Relaxed structures from a DFT study of Te on As's site at the Ga core of the 30° Shockley partial in GaAs (F-43m)

They can include metastable forms and reference structures, such as a clean host or a free molecule. Learned potentials proposed many of the starting structures, and made any amorphous part.

The defect in the dipole's cell (As287Ga288Te, charge -1), relaxed in r2SCAN:
576
Lattice="21.4436 -19.6645 0.9696 20.3312 19.6645 -0.8532 0 0 16.0337" pbc="T T T"
As 12.494 9.398 -0.36
Ga 28.727 10.243 -0.284
As 17.19 6.129 -0.189
As 24.148 6.131 -0.152
Ga 19.507 6.942 -0.153
Ga 26.451 6.954 -0.203
As 19.488 9.396 -0.164
As 26.428 9.4 -0.206
Ga 14.826 10.208 -0.235
Ga 21.804 10.215 -0.155
As 14.855 12.672 -0.204
Ga 24.203 3.682 -0.094
As 21.812 12.668 -0.118
Ga 17.188 13.485 -0.13
Ga 24.126 13.493 -0.143
As 24.159 15.945 -0.065
Ga 15.153 0.391 0.034
As 17.249 15.941 -0.042
Ga 19.582 16.777 -0.012
As 12.892 -0.438 0.062
Ga 28.856 0.501 0.092
Ga 12.951 -2.891 0.263
Ga 26.848 -2.879 0.259
As 29.29 -6.951 0.409
Ga 10.731 -6.251 0.471
Ga 31.626 -6.116 0.516
As 10.716 -3.846 0.474
As 31.661 -3.631 0.454
As 8.398 -6.993 0.605
Ga 6.133 -2.871 0.743
Ga 34.024 -2.809 0.866
As 6.215 -0.41 0.935
Ga 3.959 0.42 0.979
As 41.202 -0.425 1.111
Ga 38.926 0.415 1.166
As 4.227 2.875 1.214
As 34.16 -0.365 1.274
Ga 6.595 3.662 1.291
As 6.641 6.13 1.378
Ga 34.495 3.755 1.504
As 34.53 6.192 1.535
Ga 8.986 6.916 1.55
Ga 11.329 10.234 1.622
As 11.413 2.791 1.673
As 32.193 2.998 1.676
As 13.684 6.119 1.716
Ga 29.908 7.006 1.67
As 29.894 9.441 1.693
Ga 13.725 3.655 1.785
As 27.616 6.155 1.796
Ga 16.008 6.938 1.8
As 15.999 9.398 1.783
As 22.96 9.395 1.845
Ga 18.323 10.212 1.838
Ga 25.269 10.215 1.808
As 25.267 12.66 1.843
As 9.514 -0.613 1.946
As 18.428 2.856 1.9
As 25.371 2.862 1.913
Ga 20.733 3.674 1.916
Ga 27.658 3.709 1.871
As 20.676 6.126 1.859
Ga 22.985 6.945 1.853
As 18.341 12.669 1.876
Ga 20.663 13.49 1.897
As 30.048 -0.414 2
Ga 11.702 0.357 2.044
Ga 18.572 0.405 2.046
Ga 25.48 0.41 2.036
As 20.712 15.944 1.981
Ga 23.033 16.781 1.963
As 16.286 -0.42 2.074
As 23.195 -0.422 2.054
As 18.729 -16.787 2.209
Ga 21.045 -15.958 2.18
As 21.038 -3.688 2.187
Ga 16.398 -2.871 2.199
Ga 23.345 -2.874 2.195
As 21.108 -13.503 2.253
Ga 16.503 -12.665 2.31
Ga 23.431 -12.688 2.267
As 16.504 -10.218 2.331
As 23.45 -10.23 2.292
Ga 18.813 -9.405 2.289
Ga 25.775 -9.423 2.339
As 18.789 -6.954 2.269
As 25.763 -6.963 2.311
Ga 14.157 -6.15 2.335
Ga 21.098 -6.141 2.257
As 14.109 -3.702 2.272
As 28.04 -3.691 2.3
Ga 30.353 -2.841 2.347
Ga 28.088 -6.152 2.385
Ga 32.179 0.663 2.381
As 30.449 -10.268 2.484
Ga 11.882 -9.437 2.455
As 11.869 -7.005 2.476
Ga 9.555 -2.964 2.462
As 32.798 -6.952 2.552
Ga 7.241 -6.184 2.628
As 7.254 -3.751 2.699
Ga 35.138 -6.158 2.759
As 35.194 -3.697 2.85
Ga 37.552 -2.89 2.943
Ga 7.536 0.382 2.933
As 2.824 -0.42 2.974
Ga 0.549 0.419 3.033
As 37.785 -0.437 3.151
Ga 35.508 0.368 3.243
As 7.788 2.829 3.3
As 35.618 2.856 3.456
Ga 10.165 3.582 3.602
As 10.162 6.071 3.587
Ga 33.381 7.002 3.558
Ga 31.079 3.859 3.686
As 31.05 6.27 3.677
Ga 12.49 6.921 3.695
As 12.496 9.399 3.652
Ga 28.737 10.237 3.72
As 14.928 2.845 3.83
As 28.837 2.871 3.845
As 17.188 6.125 3.82
Ga 26.454 6.966 3.806
As 19.488 9.395 3.844
As 26.431 9.411 3.802
Ga 14.826 10.215 3.775
As 14.849 12.68 3.807
As 21.907 2.856 3.931
Ga 17.242 3.669 3.884
Ga 24.204 3.68 3.911
As 24.153 6.132 3.855
Ga 19.505 6.941 3.855
Ga 21.804 10.216 3.853
As 21.816 12.669 3.889
Ga 17.183 13.488 3.884
Ga 24.131 13.495 3.864
As 24.173 15.948 3.94
Ga 22.037 0.405 4.046
Ga 28.902 0.392 4.008
As 17.239 15.944 3.978
Ga 19.571 16.777 4.001
As 12.805 -0.442 4.107
As 19.75 -0.417 4.057
As 26.622 -0.42 4.063
Ga 15.092 0.394 4.056
As 22.186 -16.783 4.176
Ga 17.582 -15.961 4.23
Ga 24.523 -15.96 4.192
As 17.57 -3.69 4.206
As 24.524 -3.694 4.222
Ga 19.867 -2.868 4.179
As 17.642 -13.504 4.296
As 24.588 -13.502 4.272
Ga 19.955 -12.684 4.265
Ga 26.925 -12.698 4.341
As 19.968 -10.228 4.29
Ga 15.349 -9.403 4.345
Ga 22.284 -9.414 4.292
As 15.325 -6.958 4.33
As 22.265 -6.959 4.27
Ga 17.627 -6.139 4.273
Ga 24.583 -6.149 4.299
Ga 12.942 -2.89 4.275
Ga 26.835 -2.866 4.264
As 13.049 -10.232 4.435
As 26.951 -10.231 4.356
As 29.296 -6.941 4.414
As 31.657 -3.588 4.413
Ga 29.286 -9.42 4.462
Ga 10.7 -6.168 4.482
Ga 31.625 -6.076 4.508
As 10.664 -3.725 4.488
As 8.395 -6.989 4.611
Ga 6.162 -2.893 4.745
Ga 34.041 -2.845 4.855
As 6.312 -0.432 4.9
Ga 32.257 0.656 4.865
Ga 4.032 0.413 4.967
As 41.16 -0.423 5.135
Ga 38.876 0.415 5.201
As 4.242 2.873 5.216
As 34.376 -0.43 5.271
Ga 6.603 3.668 5.292
As 6.645 6.134 5.381
Ga 34.514 3.76 5.476
As 34.539 6.196 5.537
As 32.228 2.983 5.629
Ga 8.99 6.917 5.558
Ga 11.326 10.247 5.626
As 11.393 2.794 5.68
As 13.68 6.111 5.726
Ga 29.899 7.024 5.704
As 29.891 9.454 5.715
Ga 13.718 3.644 5.799
Ga 27.658 3.7 5.826
As 27.614 6.152 5.799
Ga 16.005 6.934 5.808
As 15.998 9.395 5.789
Ga 18.324 10.209 5.845
Ga 25.268 10.216 5.817
As 18.431 2.857 5.908
As 25.368 2.863 5.918
Ga 20.735 3.675 5.923
As 20.676 6.127 5.866
Ga 22.985 6.944 5.858
As 22.96 9.395 5.852
As 18.345 12.665 5.881
As 25.264 12.66 5.855
Ga 20.666 13.49 5.903
As 30.247 -0.349 5.956
Ga 18.581 0.406 6.04
Ga 25.471 0.411 6.047
As 20.719 15.944 5.983
Ga 23.039 16.783 5.966
As 16.3 -0.421 6.058
As 23.189 -0.421 6.07
Ga 11.589 0.36 6.084
As 18.72 -16.786 6.219
Ga 21.04 -15.958 6.191
As 21.036 -3.688 6.198
Ga 16.401 -2.872 6.201
Ga 23.341 -2.872 6.203
As 21.106 -13.501 6.262
Ga 16.509 -12.661 6.314
Ga 23.43 -12.683 6.276
As 16.507 -10.214 6.341
As 23.453 -10.224 6.3
Ga 18.815 -9.403 6.299
Ga 25.78 -9.414 6.348
As 18.789 -6.952 6.281
As 25.775 -6.952 6.317
Ga 14.16 -6.151 6.338
Ga 21.098 -6.14 6.266
As 14.113 -3.704 6.275
As 28.071 -3.661 6.293
Ga 30.394 -2.785 6.328
Ga 11.882 -9.435 6.447
Ga 28.101 -6.127 6.387
As 30.45 -10.265 6.491
As 11.87 -7.005 6.45
As 32.79 -6.936 6.55
Ga 7.238 -6.19 6.641
Ga 9.539 -2.97 6.556
As 7.241 -3.758 6.726
Ga 35.131 -6.153 6.776
As 35.177 -3.692 6.876
Ga 37.531 -2.879 6.959
As 9.573 -0.605 7.013
As 2.852 -0.418 6.951
Ga 0.577 0.419 7.014
Ga 7.397 0.395 6.965
As 37.712 -0.419 7.198
Ga 35.428 0.45 7.315
As 7.764 2.832 7.309
As 35.605 2.905 7.47
Ga 10.154 3.572 7.619
As 10.157 6.065 7.598
Ga 33.379 6.997 7.561
Ga 31.077 3.755 7.651
As 31.069 6.198 7.669
Ga 12.485 6.92 7.701
As 12.494 9.398 7.653
Ga 28.726 10.247 7.731
As 14.937 2.842 7.839
As 28.809 2.9 7.834
As 17.19 6.129 7.828
Ga 26.449 6.959 7.806
As 26.427 9.405 7.809
Ga 14.827 10.209 7.782
As 14.855 12.672 7.811
Ga 28.987 0.458 7.895
As 21.908 2.856 7.94
Ga 17.243 3.674 7.89
Ga 24.206 3.682 7.914
As 24.148 6.132 7.863
Ga 19.507 6.943 7.864
As 19.488 9.397 7.854
Ga 21.804 10.216 7.862
As 21.812 12.669 7.9
Ga 17.188 13.485 7.887
Ga 24.126 13.494 7.875
As 26.695 -0.405 8.032
As 17.25 15.94 7.973
As 24.159 15.945 7.952
Ga 19.582 16.776 8.004
As 12.891 -0.438 8.079
As 19.732 -0.417 8.07
Ga 15.152 0.391 8.052
Ga 22.022 0.404 8.054
As 22.193 -16.784 8.179
Ga 17.586 -15.953 8.242
Ga 24.529 -15.961 8.195
As 17.563 -3.687 8.217
As 24.537 -3.685 8.225
Ga 19.862 -2.868 8.189
Ga 26.85 -2.856 8.25
As 17.643 -13.497 8.306
As 24.591 -13.502 8.277
Ga 19.957 -12.68 8.274
Ga 26.928 -12.701 8.347
As 19.972 -10.225 8.299
Ga 22.288 -9.41 8.3
As 15.318 -6.959 8.34
As 22.272 -6.954 8.277
Ga 17.621 -6.138 8.283
Ga 24.591 -6.142 8.303
Ga 12.951 -2.891 8.28
As 13.038 -10.227 8.442
As 26.952 -10.233 8.364
Ga 15.344 -9.406 8.354
As 29.294 -6.939 8.419
As 31.643 -3.586 8.42
Ga 29.285 -9.418 8.468
Ga 10.731 -6.249 8.487
Ga 31.622 -6.075 8.515
As 10.716 -3.845 8.491
As 8.398 -6.99 8.621
Ga 6.133 -2.871 8.76
Ga 34.003 -2.816 8.873
As 6.215 -0.41 8.952
Ga 3.959 0.42 8.996
As 41.208 -0.425 9.124
Ga 38.935 0.417 9.174
As 4.227 2.875 9.23
As 34.193 -0.371 9.28
Ga 6.595 3.663 9.307
As 6.641 6.131 9.394
Ga 34.504 3.758 9.51
As 34.533 6.195 9.548
Ga 8.986 6.917 9.566
Ga 11.329 10.239 9.631
As 11.413 2.792 9.69
As 32.192 3.026 9.661
As 13.684 6.119 9.732
Ga 29.907 7.017 9.68
As 29.894 9.449 9.71
Ga 13.725 3.655 9.802
Ga 27.659 3.715 9.844
As 27.617 6.161 9.802
Ga 16.008 6.939 9.817
As 15.999 9.399 9.799
Ga 25.27 10.215 9.825
As 30.064 -0.411 9.939
As 18.428 2.856 9.917
As 25.375 2.865 9.923
Ga 20.733 3.675 9.93
As 20.676 6.127 9.876
Ga 22.985 6.946 9.868
As 22.961 9.395 9.862
Ga 18.323 10.213 9.855
As 18.34 12.67 9.893
As 25.267 12.66 9.861
Ga 20.662 13.491 9.914
As 9.513 -0.613 9.965
Ga 25.499 0.413 10.014
As 20.712 15.945 9.998
Ga 23.032 16.781 9.981
As 16.286 -0.419 10.091
As 23.21 -0.419 10.061
Ga 11.701 0.357 10.062
Ga 18.571 0.406 10.063
As 18.731 -16.785 10.222
Ga 21.047 -15.957 10.196
As 21.043 -3.685 10.204
Ga 16.399 -2.87 10.217
Ga 23.351 -2.87 10.207
As 21.11 -13.501 10.269
Ga 16.507 -12.662 10.324
Ga 23.433 -12.686 10.283
As 16.507 -10.215 10.347
As 23.452 -10.228 10.308
Ga 18.816 -9.402 10.305
As 18.792 -6.952 10.286
As 25.767 -6.959 10.325
Ga 21.101 -6.138 10.272
As 14.11 -3.7 10.29
As 28.047 -3.683 10.297
Ga 30.362 -2.836 10.343
Ga 32.192 0.677 10.276
Ga 25.777 -9.419 10.354
Ga 14.158 -6.148 10.352
Ga 28.093 -6.146 10.396
As 30.449 -10.265 10.497
Ga 11.883 -9.434 10.47
As 11.87 -7.003 10.493
As 32.797 -6.946 10.548
Ga 9.555 -2.964 10.479
Ga 7.241 -6.184 10.646
As 7.254 -3.752 10.716
Ga 35.137 -6.157 10.774
As 35.191 -3.695 10.858
Ga 37.552 -2.892 10.957
As 2.823 -0.42 10.991
Ga 7.535 0.382 10.95
Ga 0.548 0.419 11.051
As 37.807 -0.44 11.163
Ga 35.538 0.368 11.248
As 7.788 2.829 11.317
As 35.62 2.858 11.468
Ga 10.164 3.582 11.618
As 10.162 6.072 11.603
Ga 33.387 7.007 11.57
Ga 31.099 3.877 11.684
As 31.053 6.283 11.688
Ga 12.489 6.922 11.71
As 12.495 9.401 11.664
Ga 28.738 10.237 11.739
Ga 28.838 0.482 11.834
As 14.928 2.846 11.847
As 28.835 2.928 11.846
As 17.188 6.126 11.837
Ga 26.457 6.962 11.818
As 26.432 9.408 11.819
Ga 14.825 10.216 11.791
As 14.848 12.681 11.823
As 21.908 2.857 11.945
Ga 17.242 3.669 11.901
Ga 24.204 3.682 11.918
As 24.154 6.133 11.87
Ga 19.505 6.941 11.872
As 19.488 9.396 11.861
Ga 21.805 10.216 11.87
As 21.816 12.669 11.907
Ga 17.182 13.488 11.901
Ga 24.131 13.494 11.882
As 17.237 15.945 11.995
As 24.173 15.947 11.958
Ga 19.57 16.778 12.018
As 12.805 -0.442 12.125
As 19.755 -0.416 12.07
As 26.615 -0.421 12.067
Ga 15.092 0.395 12.073
Ga 22.044 0.406 12.053
As 22.185 -16.783 12.193
Ga 17.586 -15.959 12.245
Ga 24.522 -15.961 12.209
As 17.572 -3.688 12.223
As 24.533 -3.69 12.238
Ga 19.87 -2.867 12.194
As 17.645 -13.502 12.312
As 24.587 -13.502 12.289
Ga 19.957 -12.683 12.281
As 19.97 -10.226 12.307
Ga 22.286 -9.412 12.308
As 15.327 -6.956 12.347
As 22.268 -6.956 12.286
Ga 17.629 -6.137 12.289
Ga 24.587 -6.148 12.313
Ga 12.942 -2.89 12.292
Ga 26.851 -2.871 12.262
Ga 26.925 -12.7 12.357
As 26.951 -10.233 12.372
Ga 15.352 -9.4 12.361
As 29.297 -6.945 12.428
As 31.668 -3.61 12.414
As 13.051 -10.228 12.451
Ga 29.286 -9.424 12.477
Ga 10.7 -6.168 12.499
Ga 31.634 -6.101 12.516
As 10.664 -3.726 12.505
As 8.395 -6.99 12.63
Ga 32.421 0.755 12.725
Ga 6.161 -2.894 12.763
Ga 34.049 -2.856 12.871
As 6.311 -0.432 12.918
Ga 4.031 0.413 12.985
As 41.159 -0.422 13.155
Ga 38.876 0.416 13.224
As 4.241 2.872 13.233
As 34.423 -0.443 13.285
Ga 6.602 3.667 13.309
As 6.645 6.133 13.398
Ga 34.53 3.775 13.493
As 32.237 3.009 13.64
As 34.544 6.207 13.553
Ga 8.989 6.915 13.575
Ga 11.328 10.24 13.642
As 11.393 2.794 13.697
As 13.679 6.112 13.743
Ga 29.904 7.016 13.725
As 29.892 9.448 13.734
Ga 13.718 3.645 13.815
Ga 27.645 3.701 13.85
As 27.615 6.151 13.818
Ga 16.005 6.935 13.825
As 15.997 9.395 13.805
Ga 25.269 10.212 13.835
As 18.432 2.856 13.925
As 25.36 2.868 13.934
Ga 20.737 3.674 13.939
As 20.677 6.126 13.883
Ga 22.986 6.943 13.875
As 22.96 9.394 13.87
Ga 18.323 10.209 13.862
As 18.344 12.665 13.899
As 25.265 12.657 13.872
Ga 20.665 13.49 13.919
Te 30.266 -0.35 14.005
As 20.718 15.944 14
Ga 23.038 16.782 13.983
As 16.302 -0.421 14.073
As 23.188 -0.422 14.082
Ga 11.589 0.36 14.101
Ga 18.584 0.406 14.055
Ga 25.465 0.422 14.054
As 18.717 -16.785 14.237
Ga 21.039 -15.958 14.208
As 21.038 -3.687 14.214
Ga 16.402 -2.872 14.217
Ga 23.345 -2.873 14.219
As 21.105 -13.502 14.279
Ga 16.515 -12.656 14.331
Ga 23.428 -12.686 14.293
As 23.45 -10.228 14.317
Ga 18.817 -9.401 14.315
As 18.79 -6.951 14.297
As 25.766 -6.962 14.335
Ga 21.099 -6.139 14.283
As 14.113 -3.704 14.291
As 28.05 -3.688 14.318
As 16.509 -10.211 14.357
Ga 25.777 -9.423 14.364
Ga 14.16 -6.151 14.355
Ga 28.093 -6.157 14.407
Ga 30.418 -3.014 14.399
As 30.45 -10.268 14.508
Ga 11.883 -9.437 14.465
As 11.871 -7.006 14.467
As 32.791 -6.945 14.569
Ga 9.539 -2.971 14.573
Ga 7.239 -6.191 14.659
As 7.241 -3.759 14.743
Ga 35.131 -6.157 14.795
As 35.178 -3.693 14.897
Ga 37.532 -2.877 14.978
As 9.573 -0.605 15.03
As 2.85 -0.418 14.97
Ga 0.574 0.418 15.034
Ga 7.397 0.395 14.982
As 37.705 -0.417 15.221
As 7.764 2.831 15.326
Ga 35.421 0.457 15.357
As 35.601 2.911 15.493
Ga 10.155 3.572 15.635
As 10.156 6.065 15.615
Ga 33.378 6.992 15.581
Ga 31.088 3.73 15.699
As 31.071 6.179 15.69
Ga 12.485 6.919 15.719
As 14.937 2.842 15.855
As 28.797 2.92 15.871
Ga 17.244 3.674 15.907
As 21.907 2.855 15.958
As 19.734 -0.418 16.085
As 26.627 -0.43 16.065
Ga 22.023 0.404 16.073
As 22.191 -16.784 16.197
Ga 24.527 -15.962 16.212
As 17.563 -3.688 16.233
As 24.53 -3.692 16.244
Ga 19.862 -2.869 16.205
Ga 17.586 -15.953 16.262
As 17.642 -13.497 16.324
As 24.589 -13.504 16.294
Ga 19.956 -12.682 16.292
As 19.97 -10.226 16.316
Ga 22.286 -9.413 16.318
As 22.268 -6.957 16.295
Ga 17.621 -6.139 16.299
Ga 24.586 -6.149 16.323
Ga 26.926 -12.705 16.365
As 26.949 -10.238 16.382
Ga 15.342 -9.408 16.371
As 15.317 -6.961 16.357
As 13.036 -10.232 16.46
Ga 29.283 -9.428 16.487
